Relaxed structures from a DFT study of an N vacancy near the interface of Si3N4 on the polar faces of Al0.25Ga0.75N

They can include metastable forms and reference structures, such as a clean host or a free molecule. Learned potentials proposed many of the starting structures, and made any amorphous part.

A periodic cell (Al20Ga55H21N145Si50, charge -3), relaxed in r2SCAN:
291
Lattice="11.4786 0 0 -0.4415 11.4701 0 -0.3003 -0.2072 23.7841" pbc="T T T"
H 7.242 10.311 0.022
N 10.189 1.207 0.48
N 0.008 6.636 0.485
N 9.161 4.411 0.672
N 6.982 1.98 0.761
N 3.816 2.731 0.833
N 0.748 3.537 0.834
N 6.075 5.029 0.759
N 2.119 8.948 0.758
N 10.545 9.695 0.798
N 4.296 11.088 0.776
N 1.62 0.443 0.917
N 3.088 5.828 0.859
N 8.28 7.379 0.904
N 5.225 8.041 0.9
N 7.453 10.42 1.003
Ga 8.726 2.506 1.252
Ga 1.768 7.087 1.259
Ga 10.12 7.87 1.315
Al 9.233 10.976 1.317
Ga 6.527 0.284 1.431
Ga 3.343 0.906 1.439
Al 0.399 1.702 1.369
Ga 5.68 3.188 1.398
Ga 10.944 4.883 1.393
Ga 7.82 5.579 1.441
Al 0.826 10.211 1.387
Ga 2.581 4.145 1.474
Al 4.73 6.27 1.452
Ga 3.884 9.333 1.486
Ga 6.959 8.63 1.558
N 8.781 2.527 3.242
N 1.635 7.203 3.191
N 9.207 10.958 3.223
N 0.361 1.798 3.275
N 5.659 3.32 3.338
N 10.954 4.862 3.295
N 10.058 7.866 3.265
N 0.837 10.117 3.29
N 6.515 0.213 3.364
N 3.48 0.972 3.368
N 2.589 4.137 3.424
N 7.808 5.554 3.354
N 4.776 6.32 3.364
N 3.877 9.324 3.4
N 6.903 8.612 3.457
Ga 1.675 0.47 3.93
Ga 10.099 1.264 3.946
Ga 6.991 2.018 3.944
Ga 10.53 9.666 3.917
Ga 3.895 2.779 3.998
Ga 0.834 3.571 4.002
Ga 9.198 4.3 3.955
Al 6.062 5.058 3.976
Al 2.909 5.995 3.979
Ga -0.058 6.64 3.954
Ga 8.303 7.351 3.979
Al 5.162 8.049 4.045
Al 2.106 8.877 3.962
Ga 7.433 10.432 3.98
Ga 4.327 11.147 4.035
N 6.162 4.996 5.839
N 1.687 0.488 5.881
N 10.12 1.249 5.886
N 7.018 1.933 5.894
N 3.955 2.661 5.91
N 0.893 3.626 5.941
N 9.292 4.298 5.894
N -0.075 6.592 5.899
N 8.315 7.363 5.903
N 5.122 8.022 5.912
N 2.125 8.932 5.854
N 10.513 9.668 5.857
N 7.408 10.43 5.919
N 4.381 11.088 5.969
Al 1.738 7.115 6.308
Al 6.546 0.198 6.537
Ga 8.775 2.504 6.524
Ga 5.696 3.23 6.547
Al 11.03 4.824 6.52
Ga 7.888 5.552 6.495
Ga 10.09 7.893 6.527
Ga 6.915 8.597 6.509
Al 3.875 9.327 6.514
Ga 0.806 10.176 6.539
Ga 9.201 10.93 6.539
Ga 3.464 0.93 6.575
Ga 0.425 1.806 6.554
Ga 2.83 4.127 6.619
Ga 4.62 6.061 6.566
N 1.756 7.064 8.269
N 6.538 0.224 8.424
N 11 4.792 8.414
N 7.84 5.557 8.423
N 6.943 8.627 8.446
N 3.916 9.326 8.394
N 3.421 0.99 8.516
N 0.408 1.711 8.498
N 8.754 2.507 8.459
N 5.64 3.279 8.496
N 4.837 6.324 8.516
N 10.108 7.914 8.463
N 0.84 10.177 8.491
N 9.209 10.919 8.481
N 2.617 3.96 8.567
Ga 9.207 4.316 9.032
Ga -0.009 6.608 8.989
Ga 8.315 7.364 9.018
Al 5.215 8.095 9.032
Ga 10.093 1.241 9.108
Ga 6.972 1.996 9.133
Al 6.11 5.041 9.056
Ga 3.03 5.791 9.098
Ga 2.155 8.836 9.072
Ga 7.418 10.417 9.082
Ga 4.302 11.134 9.093
Al 1.706 0.45 9.152
Al 3.914 2.725 9.182
Ga 0.85 3.504 9.151
Ga 10.562 9.7 9.187
N 6.142 5.07 10.915
N -0.007 6.646 10.926
N 8.347 7.397 10.928
N 5.213 8.123 10.921
N 1.561 0.427 10.998
N 10.045 1.306 11.044
N 3.934 2.787 11.041
N 9.193 4.318 10.958
N 2.958 5.85 11.037
N 7.437 10.425 11.031
N 4.283 11.046 10.988
N 7.024 1.986 11.101
N 0.809 3.488 11.149
N 2.176 8.805 11.057
N 10.546 9.736 11.196
Ga 10.978 4.865 11.51
Ga 4.781 6.313 11.546
Ga 6.43 0.161 11.619
Al 0.343 1.687 11.646
Al 8.767 2.578 11.586
Ga 7.852 5.635 11.567
Ga 10.105 7.899 11.594
Ga 6.982 8.624 11.561
Al 3.927 9.317 11.595
Ga 5.668 3.301 11.707
Al 1.681 7.072 11.669
Ga 9.136 11.025 11.726
Ga 2.638 4.031 11.787
Ga 0.948 10.15 11.823
Ga 3.353 0.951 12.046
H 0.179 1.465 13.228
N 8.978 2.926 13.395
N 10.805 5.199 13.448
N 5.707 11.189 13.448
N 8.091 5.775 13.493
N 4.869 6.318 13.455
N 1.407 7.135 13.548
N 10.002 7.813 13.501
N 7.008 8.333 13.472
N 5.764 3.688 13.572
N 4.029 8.809 13.576
H 6.655 4.153 13.728
N 2.973 4.317 13.667
N 9.07 -0.044 13.792
H 4.559 1.756 13.762
H 0.002 4.53 13.849
N 1.502 9.784 13.835
Si 9.161 4.553 13.92
H 4.185 9.773 13.912
Si 8.401 7.415 14.003
Si 5.461 7.754 14.039
Si -0.2 6.835 14.107
Si 4.591 4.79 14.152
H 0.456 2.619 14.279
Si 2.382 8.348 14.308
H 9.396 10.96 14.323
Si 5.565 1.016 14.484
Si 8.81 1.68 14.544
Si 7.031 11.044 14.483
N 0.571 3.354 14.994
N 7.245 1.271 15.096
Si 2.209 3.863 15.097
Si 0.881 10.58 15.125
N 1.512 0.776 15.419
N 9.221 4.319 15.592
N 10.659 10.621 15.572
N 3.372 2.685 15.715
N 8.475 7.821 15.729
N 10.074 1.812 15.776
N 5.689 7.657 15.762
N 4.633 0.282 15.868
N 4.685 4.85 15.931
N -0.371 6.776 15.873
N 6.65 10.136 15.87
Si 10.624 3.429 15.999
N 2.814 8.039 16.015
Si -0.116 0.789 16.148
Si 3.034 1.124 16.159
H 9.086 5.12 16.192
N 1.947 5.211 16.262
Si 7.051 8.54 16.329
Si 4.563 3.328 16.773
Si 9.821 7.564 16.751
Si 4.371 7.882 16.761
N 1.291 10.004 16.784
Si 5.275 10.77 16.839
H 6.403 1.984 16.869
Si 0.502 5.719 16.998
Si 3.443 5.355 17.053
Si -0.357 10.183 17.179
N 5.708 2.326 17.542
N 11.063 4.176 17.459
Si 2.52 9.132 17.461
N 4.272 9.485 17.482
H 6.808 6.028 17.69
N 2.603 1.309 17.811
N 10.308 8.894 17.814
N -0.152 0.298 17.891
N 9.399 6.416 17.946
N 3.528 3.963 18.045
N 4.043 6.663 17.966
N 7.103 8.717 18.047
N 6.862 0.082 18.065
H 2.013 0.592 18.202
N 0.603 6.714 18.445
H 8.762 2.103 18.453
Si 7.926 5.974 18.644
Si 2.68 2.709 18.775
Si 7.378 10.321 18.755
Si 10.052 3.86 18.89
Si 5.919 1.262 18.989
N 9.622 2.179 18.992
N 8.344 4.407 19.188
Si 10.564 6.486 19.226
N 2.096 8.821 19.209
Si 10.352 0.664 19.292
N 8.976 10.642 19.391
Si 10.111 9.271 19.51
Si 6.49 8.092 19.595
Si 4.263 6.252 19.675
N 4.971 -0.071 19.817
N 1.29 3.004 19.805
Si 1.599 7.239 19.793
N 10.917 4.947 19.924
N 3.785 2.295 20.001
N 5.419 4.888 20.021
N 2.555 5.827 20.131
N 7.489 6.826 20.111
N 6.384 2.465 20.215
N 9.893 7.745 20.177
N 4.885 7.892 20.153
N 6.628 9.725 20.19
Si 7.098 4.031 20.286
N 2.133 0.296 20.382
Si 1.713 10.041 20.446
Si 1.115 4.625 20.456
N -0.034 9.865 20.48
Si 4.883 3.356 20.607
Si 3.765 0.733 20.655
Si 4.775 9.725 20.662
Si 1.121 1.585 20.904
N 10.98 0.923 21.008
H -0.392 10.686 20.984
Si 8.684 7.345 21.321
N 0.695 7.342 21.405
H 0.168 8.215 21.369
N 3.135 9.865 21.541
Si 7.254 10.073 21.783
N 8.366 0.261 22.032
N 7.334 4.297 22.029
N 0.757 4.813 22.166
N 9.525 5.999 22.191
N 8.198 8.721 22.174
N 4.062 0.938 22.334
N 4.501 3.639 22.264
N 5.524 10.141 22.269
H 7.569 0.794 22.404
Si 9.803 1.246 22.39
N 1.66 2.294 22.388
N 10.098 3.024 22.379
H 5.475 6.131 22.379
Si -0.188 6.221 22.477
Si 8.941 4.386 22.686
Si 5.754 4.742 22.795
Si 4.045 10.828 22.818
Si 3.411 2.413 22.899
Si 0.365 3.344 22.898
H 1.924 8.78 23.525
H 10.185 9.465 23.559
H 7.91 7.342 23.68
H 4.959 7.883 23.663

A periodic cell (Al20Ga55H21N145Si50, charge -3), relaxed in r2SCAN:
291
Lattice="11.4786 0 0 -0.4415 11.4701 0 -0.3003 -0.2072 23.7841" pbc="T T T"
H 7.521 10.642 0.092
N 0.027 6.625 0.538
N 9.143 4.406 0.716
N 6.069 5.029 0.739
N 3.79 2.731 0.82
N 0.752 3.498 0.84
N 4.266 11.099 0.79
N 10.032 1.244 0.884
N 6.924 2.011 0.854
N 8.283 7.387 0.915
N 5.216 8.089 0.863
N 2.081 8.914 0.873
N 10.515 9.723 0.924
N 3.087 5.822 1.006
N 1.605 0.435 1.067
N 7.455 10.476 1.091
Ga 10.12 7.871 1.328
Al 0.336 1.683 1.431
Ga 8.668 2.51 1.366
Ga 5.625 3.214 1.421
Ga 10.932 4.836 1.393
Ga 7.819 5.588 1.435
Al 4.779 6.306 1.377
Ga 1.756 7.058 1.381
Ga 6.495 0.303 1.467
Ga 3.331 0.924 1.476
Ga 2.536 4.099 1.464
Ga 6.97 8.673 1.497
Ga 3.867 9.352 1.508
Al 0.803 10.204 1.483
Al 9.211 10.996 1.532
N 0.336 1.771 3.347
N 10.944 4.839 3.317
N 4.904 6.387 3.273
N 10.096 7.843 3.302
N 6.487 0.224 3.422
N 3.467 0.999 3.43
N 8.719 2.546 3.379
N 5.605 3.353 3.382
N 2.557 4.121 3.449
N 7.817 5.568 3.366
N 1.728 7.11 3.403
N 6.945 8.649 3.422
N 3.869 9.34 3.432
N 0.848 10.066 3.391
N 9.208 10.926 3.4
Al 3.14 5.904 3.818
Ga 1.658 0.455 3.949
Ga 10.062 1.273 4.001
Ga 6.932 2.043 3.986
Ga 0.783 3.532 4.019
Ga 9.177 4.313 3.992
Al 6.085 5.083 3.963
Ga -0.054 6.594 3.999
Ga 8.311 7.365 3.966
Al 5.225 8.124 4.002
Al 2.127 8.84 4.047
Ga 10.537 9.631 3.995
Ga 7.415 10.448 4.022
Ga 3.851 2.807 4.06
Ga 4.303 11.169 4.069
N 6.071 5.068 5.844
N 1.661 0.427 5.931
N 0.637 3.452 5.941
N 9.203 4.322 5.944
N -0.081 6.543 5.943
N 8.312 7.377 5.911
N 5.229 8.232 5.87
N 2.148 8.767 5.941
N 10.518 9.639 5.939
N 10.031 1.216 5.952
N 6.907 1.981 5.955
N 3.777 2.849 5.995
N 7.386 10.481 5.968
N 4.306 11.158 6.019
Ga 4.587 6.369 6.285
Ga 8.706 2.512 6.523
Ga 5.577 3.309 6.544
Al 10.953 4.782 6.541
Ga 7.816 5.582 6.495
Al 1.733 6.893 6.52
Ga 10.093 7.856 6.541
Ga 6.967 8.661 6.516
Al 3.871 9.361 6.524
Al 6.494 0.226 6.554
Ga 3.396 1.022 6.585
Ga 0.331 1.692 6.583
Ga 2.35 4.259 6.61
Ga 0.831 10.097 6.573
Ga 9.178 10.908 6.561
N 10.961 4.772 8.446
N 7.787 5.555 8.436
N 4.766 6.305 8.398
N 1.706 7.079 8.412
N 3.902 9.322 8.417
N 6.504 0.208 8.459
N 8.722 2.497 8.474
N 5.588 3.282 8.51
N 10.085 7.889 8.489
N 6.925 8.612 8.462
N 9.184 10.894 8.519
N 3.393 0.985 8.555
N 0.381 1.67 8.566
N 2.56 3.946 8.604
N 0.829 10.174 8.55
Ga 9.16 4.312 9.022
Al 6.051 5.045 9.01
Ga -0.056 6.581 9.031
Ga 8.291 7.348 9.017
Al 5.189 8.056 8.987
Ga 10.051 1.22 9.114
Ga 6.941 2 9.084
Al 3.864 2.735 9.128
Ga 2.998 5.774 9.078
Ga 2.14 8.833 9.103
Ga 7.397 10.395 9.085
Ga 4.278 11.119 9.067
Al 1.693 0.438 9.188
Ga 0.801 3.484 9.171
Ga 10.539 9.674 9.191
N 9.171 4.311 10.948
N 6.109 4.997 10.922
N 8.334 7.367 10.929
N 5.201 8.069 10.89
N 3.895 2.737 11.031
N 2.955 5.827 11.043
N -0.03 6.626 10.958
N 7.413 10.396 11.045
N 4.246 11.03 11.015
N 1.674 0.44 11.121
N 10.044 1.283 11.06
N 7.019 1.968 11.058
N 2.175 8.782 11.073
N 0.788 3.474 11.179
N 10.548 9.739 11.216
Ga 10.944 4.853 11.529
Ga 4.769 6.266 11.539
Ga 6.969 8.581 11.548
Ga 6.45 0.154 11.583
Al 8.762 2.574 11.556
Ga 5.66 3.224 11.616
Ga 7.837 5.61 11.58
Ga 10.089 7.885 11.601
Al 3.921 9.244 11.591
Ga 3.469 0.949 11.73
Al 0.325 1.686 11.67
Al 1.663 7.051 11.666
Ga 9.114 11.008 11.75
Ga 2.594 4.043 11.775
Ga 0.944 10.091 11.854
H 0.177 1.486 13.242
H 3.752 1.111 13.306
N 6.097 -0.008 13.416
N 8.907 2.952 13.356
N 5.032 6.111 13.431
N 6.995 8.282 13.441
N 10.786 5.187 13.456
N 8.072 5.764 13.503
N 1.4 7.125 13.543
N 9.998 7.799 13.495
N 4.083 8.667 13.54
N 2.976 4.284 13.645
N 5.596 3.138 13.708
N 9.018 -0.021 13.77
N 1.647 9.799 13.761
H 6.574 3.381 13.909
H -0.017 4.523 13.865
Si 9.141 4.554 13.935
H 4.269 9.606 13.93
Si 8.401 7.409 14.008
Si 5.511 7.613 14.036
Si -0.207 6.825 14.114
Si 4.583 4.657 14.182
H 0.49 2.67 14.267
Si 2.412 8.307 14.299
H 9.339 10.96 14.306
Si 5.615 1.335 14.435
Si 8.844 1.711 14.514
Si 6.964 11.17 14.475
N 0.596 3.39 14.993
Si 0.964 10.58 15.039
N 7.278 1.376 15.118
Si 2.214 3.908 15.116
N 1.591 0.787 15.275
N 10.729 10.608 15.37
N 10.145 1.83 15.636
N 9.216 4.293 15.602
N 3.424 2.748 15.681
N 5.706 7.662 15.745
N 8.473 7.844 15.715
N 4.683 0.467 15.761
N 6.61 10.178 15.789
N 4.76 4.855 15.901
N -0.361 6.78 15.86
Si -0.065 0.779 15.972
Si 10.647 3.438 16.012
N 2.829 8.024 15.99
Si 3.05 1.186 16.1
H 9.072 5.091 16.207
N 1.998 5.251 16.252
Si 7.051 8.591 16.308
Si 9.826 7.573 16.745
Si 4.39 7.938 16.742
N 1.296 10.001 16.684
Si 4.624 3.36 16.788
Si 5.289 10.872 16.788
H 6.512 2.065 16.916
Si 3.506 5.401 17.034
Si 0.537 5.75 17.002
Si -0.374 10.189 17.032
N -0.362 4.223 17.433
Si 2.51 9.167 17.433
N 4.242 9.584 17.356
N 5.779 2.396 17.544
N -0.151 0.311 17.645
N 2.579 1.383 17.727
H 6.853 6.028 17.672
N 10.313 8.925 17.739
N 9.429 6.428 17.942
N 4.103 6.705 17.942
N 6.819 0.126 18.038
N 3.609 4.015 18.02
N 7.072 8.78 18.015
H 1.993 0.672 18.141
H 8.65 2.224 18.262
N 0.632 6.755 18.432
N 9.588 2.24 18.645
Si 7.954 5.992 18.65
Si 2.808 2.737 18.745
Si 7.374 10.388 18.757
Si 10.076 3.884 18.854
Si 10.387 0.774 19.045
Si 5.861 1.311 19.028
N 8.397 4.45 19.22
Si 10.599 6.508 19.238
N 2.123 8.862 19.169
N 8.999 10.722 19.242
Si 10.119 9.344 19.458
Si 6.533 8.137 19.585
Si 4.31 6.278 19.675
N 5.034 -0.147 19.846
N 4.064 2.182 19.794
N 1.563 3.123 19.827
Si 1.628 7.288 19.786
N 10.989 4.946 19.899
N 5.458 4.894 20.019
N 2.608 5.903 20.13
N 7.519 6.858 20.088
N 4.921 7.917 20.125
N 6.491 2.47 20.244
N 9.911 7.801 20.151
N 6.696 9.742 20.214
N 2.231 0.337 20.298
Si 7.172 4.038 20.319
N -0.031 9.959 20.4
Si 1.71 10.095 20.41
N 11.127 1.116 20.479
Si 1.206 4.671 20.481
Si 3.838 0.691 20.644
Si 4.965 3.344 20.598
Si 4.781 9.697 20.686
H -0.368 10.889 20.747
Si 1.169 1.632 20.757
Si 8.719 7.342 21.325
N 0.704 7.355 21.396
H 0.149 8.211 21.367
N 3.106 9.854 21.541
Si 7.238 10.012 21.865
N 7.358 4.324 22.052
N 4.486 3.619 22.226
N 0.798 4.791 22.187
N 9.567 5.991 22.194
N 8.162 8.639 22.232
N 8.362 0.115 22.254
H 7.586 0.779 22.331
N 4.096 0.936 22.321
N 1.667 2.256 22.335
N 5.488 10.056 22.298
H 5.437 6.116 22.375
N 10.114 2.985 22.459
Si -0.157 6.198 22.491
Si 9.998 0.866 22.744
Si 8.99 4.326 22.711
Si 5.761 4.729 22.773
Si 4.026 10.804 22.82
Si 3.377 2.39 22.877
Si 0.325 3.267 22.867
H 4.947 8.013 23.633
H 1.838 8.707 23.634
H 7.944 7.364 23.684
H 10.172 9.621 23.685

A periodic cell (Al20Ga55H21N145Si50, charge -1), relaxed in r2SCAN:
291
Lattice="11.4786 0 0 -0.4415 11.4701 0 -0.3003 -0.2072 23.7841" pbc="T T T"
H 7.3 10.376 0.012
N 10.216 1.209 0.473
N 0.064 6.638 0.542
N 9.191 4.414 0.674
N 6.12 5.028 0.742
N 7.001 1.993 0.775
N 3.84 2.734 0.84
N 0.776 3.533 0.847
N 2.139 8.902 0.85
N 10.585 9.692 0.823
N 4.315 11.098 0.78
N 1.656 0.421 0.944
N 3.13 5.822 0.92
N 8.327 7.383 0.906
N 5.267 8.083 0.855
N 7.49 10.449 0.999
Ga 8.749 2.508 1.254
Ga 10.161 7.868 1.335
Al 9.272 10.98 1.321
Ga 6.549 0.294 1.435
Al 0.426 1.685 1.363
Ga 5.699 3.201 1.405
Ga 10.967 4.875 1.407
Ga 7.857 5.586 1.439
Al 4.807 6.301 1.379
Ga 1.818 7.05 1.387
Al 0.861 10.195 1.431
Ga 3.371 0.914 1.46
Ga 2.606 4.13 1.487
Ga 7.009 8.652 1.521
Ga 3.917 9.345 1.497
N 9.25 10.948 3.231
N 0.378 1.761 3.268
N 8.798 2.522 3.255
N 10.981 4.847 3.309
N 4.931 6.378 3.266
N 10.132 7.848 3.286
N 0.886 10.073 3.338
N 6.533 0.222 3.375
N 3.495 0.991 3.401
N 5.665 3.337 3.353
N 2.604 4.13 3.448
N 7.862 5.557 3.353
N 1.776 7.101 3.397
N 6.986 8.641 3.423
N 3.909 9.339 3.415
Ga 1.694 0.45 3.943
Ga 6.996 2.031 3.947
Al 3.186 5.908 3.926
Ga 10.565 9.654 3.939
Ga 10.112 1.253 3.951
Ga 3.898 2.799 4.041
Ga 0.822 3.526 3.995
Ga 9.22 4.293 3.963
Al 6.122 5.075 3.95
Ga -0.013 6.603 3.998
Ga 8.352 7.356 3.971
Al 5.256 8.118 4
Al 2.161 8.843 4.027
Ga 7.472 10.454 3.974
Ga 4.344 11.166 4.048
N 6.108 5.059 5.827
N 1.687 0.43 5.908
N 10.062 1.21 5.896
N 6.952 1.977 5.91
N 0.663 3.45 5.912
N 9.228 4.304 5.907
N -0.068 6.547 5.933
N 8.335 7.372 5.904
N 5.251 8.23 5.864
N 2.168 8.769 5.922
N 10.538 9.65 5.888
N 7.424 10.482 5.92
N 3.812 2.846 5.971
N 4.338 11.161 5.994
Ga 4.635 6.363 6.285
Al 6.529 0.225 6.53
Ga 8.739 2.502 6.51
Ga 5.615 3.301 6.528
Al 10.973 4.778 6.525
Ga 7.849 5.571 6.487
Al 1.731 6.91 6.524
Ga 10.112 7.869 6.527
Ga 6.992 8.666 6.502
Al 3.893 9.365 6.515
Ga 9.204 10.911 6.545
Ga 3.425 1.023 6.573
Ga 0.354 1.692 6.569
Ga 2.375 4.257 6.595
Ga 0.848 10.1 6.558
N 6.526 0.211 8.437
N 10.973 4.773 8.43
N 7.807 5.553 8.426
N 4.778 6.306 8.381
N 1.716 7.087 8.411
N 6.939 8.618 8.448
N 3.912 9.327 8.408
N 3.409 0.989 8.54
N 0.395 1.672 8.548
N 8.742 2.493 8.457
N 5.609 3.279 8.494
N 10.099 7.899 8.474
N 0.84 10.18 8.534
N 9.2 10.9 8.501
N 2.574 3.952 8.585
Ga 9.175 4.308 9.023
Al 6.065 5.045 9.001
Ga -0.049 6.584 9.027
Ga 8.304 7.353 9.007
Al 5.201 8.06 8.98
Ga 10.067 1.222 9.114
Ga 6.961 2 9.082
Al 3.88 2.74 9.116
Ga 3.009 5.779 9.076
Ga 2.149 8.843 9.105
Ga 7.413 10.398 9.079
Ga 4.297 11.124 9.056
Al 1.708 0.443 9.178
Ga 0.813 3.488 9.162
Ga 10.552 9.68 9.185
N 6.109 5.003 10.916
N 8.335 7.373 10.921
N 5.199 8.069 10.888
N 3.901 2.745 11.026
N 9.175 4.305 10.953
N 2.955 5.832 11.043
N -0.03 6.631 10.955
N 7.42 10.4 11.044
N 4.255 11.037 11.006
N 1.684 0.448 11.119
N 10.053 1.284 11.062
N 7.029 1.973 11.063
N 2.171 8.798 11.084
N 0.79 3.478 11.171
N 10.551 9.746 11.212
Ga 10.948 4.858 11.528
Ga 4.768 6.264 11.544
Ga 6.967 8.583 11.545
Ga 6.457 0.158 11.581
Al 8.773 2.571 11.577
Ga 5.666 3.232 11.618
Ga 7.84 5.613 11.567
Ga 10.088 7.892 11.597
Al 3.922 9.251 11.586
Ga 3.482 0.957 11.714
Al 0.334 1.691 11.674
Al 1.662 7.06 11.669
Ga 9.119 11.012 11.75
Ga 2.591 4.047 11.773
Ga 0.937 10.106 11.865
H 3.801 1.13 13.311
H 0.195 1.474 13.251
N 6.084 -0.017 13.414
N 8.931 2.941 13.387
N 5.001 6.103 13.448
N 6.968 8.278 13.442
N 10.778 5.2 13.458
N 8.06 5.766 13.492
N 1.385 7.147 13.548
N 9.981 7.814 13.495
N 4.051 8.683 13.549
N 5.568 3.143 13.72
N 2.943 4.268 13.656
N 9.008 -0.008 13.806
N 1.57 9.827 13.82
H 6.539 3.385 13.947
H -0.028 4.533 13.867
Si 9.133 4.562 13.931
H 4.257 9.621 13.932
Si 8.383 7.41 13.997
Si 5.481 7.612 14.035
Si -0.224 6.839 14.111
Si 4.548 4.649 14.202
H 0.431 2.645 14.29
Si 2.377 8.338 14.31
Si 5.563 1.326 14.414
H 9.308 10.967 14.353
Si 6.942 11.18 14.481
Si 8.819 1.715 14.563
N 0.542 3.38 15.003
N 7.233 1.38 15.13
Si 2.165 3.892 15.115
Si 0.89 10.6 15.11
N 1.516 0.802 15.378
N 10.663 10.644 15.535
N 9.19 4.32 15.602
N 3.36 2.732 15.709
N 8.457 7.853 15.71
N 4.642 0.451 15.768
N 10.078 1.833 15.771
N 5.682 7.651 15.751
N 6.58 10.173 15.788
N 4.702 4.831 15.938
N -0.388 6.793 15.868
Si 10.604 3.455 16.023
N 2.801 8.043 16.005
Si -0.112 0.807 16.132
Si 3.014 1.171 16.145
H 9.038 5.117 16.205
N 1.944 5.248 16.245
Si 7.028 8.585 16.292
Si 9.8 7.586 16.745
Si 4.365 7.925 16.744
Si 4.534 3.34 16.831
N 1.28 10.022 16.755
Si 5.26 10.86 16.773
H 6.41 2.053 16.907
Si 3.44 5.39 17.048
Si 0.496 5.752 17
Si -0.371 10.2 17.154
N 4.241 9.57 17.387
N 11.068 4.208 17.463
Si 2.505 9.162 17.451
N 5.692 2.36 17.571
H 6.811 6.048 17.692
N 2.587 1.348 17.794
N 10.295 8.917 17.793
N -0.151 0.317 17.861
N 9.399 6.436 17.941
N 4.051 6.698 17.949
N 6.851 0.118 18.028
N 7.082 8.765 18.007
N 3.492 4.002 18.051
H 2.025 0.615 18.198
N 0.608 6.746 18.44
H 8.755 2.135 18.491
Si 7.929 5.993 18.647
Si 7.37 10.358 18.733
Si 2.669 2.732 18.792
Si 10.063 3.885 18.904
Si 5.916 1.276 19.002
N 9.642 2.205 18.984
N 8.356 4.426 19.184
Si 10.57 6.511 19.223
N 2.108 8.848 19.192
Si 10.362 0.684 19.282
N 8.976 10.671 19.364
Si 10.111 9.296 19.497
Si 6.503 8.124 19.574
Si 4.276 6.276 19.671
N 4.978 -0.06 19.809
N 1.295 3.028 19.823
Si 1.607 7.267 19.794
N 10.93 4.977 19.93
N 3.81 2.305 19.979
N 5.43 4.902 20.009
N 2.566 5.859 20.128
N 7.504 6.862 20.102
N 4.895 7.922 20.125
N 6.401 2.475 20.22
N 9.907 7.77 20.171
N 6.64 9.755 20.174
Si 7.118 4.038 20.286
N 2.143 0.321 20.37
N -0.026 9.891 20.449
Si 1.721 10.065 20.437
Si 1.124 4.654 20.47
Si 4.897 3.372 20.605
Si 3.776 0.746 20.655
Si 4.784 9.743 20.66
Si 1.129 1.6 20.913
N 10.991 0.936 21
H -0.386 10.706 20.965
Si 8.703 7.374 21.324
N 0.713 7.372 21.415
H 0.169 8.234 21.373
N 3.142 9.884 21.532
Si 7.266 10.098 21.772
N 8.375 0.287 22.018
N 7.369 4.314 22.019
N 0.782 4.833 22.183
N 9.56 6.034 22.217
N 8.214 8.751 22.168
N 4.078 0.951 22.331
N 4.519 3.65 22.262
N 5.534 10.156 22.26
H 7.575 0.827 22.371
Si 9.818 1.26 22.386
N 1.677 2.302 22.396
N 10.127 3.04 22.38
H 5.496 6.135 22.375
Si -0.148 6.248 22.511
Si 8.975 4.405 22.687
Si 5.788 4.745 22.783
Si 4.056 10.839 22.819
Si 3.431 2.422 22.904
Si 0.387 3.357 22.909
H 4.997 7.986 23.623
H 1.906 8.668 23.612
H 10.245 9.468 23.583
H 7.975 7.331 23.679
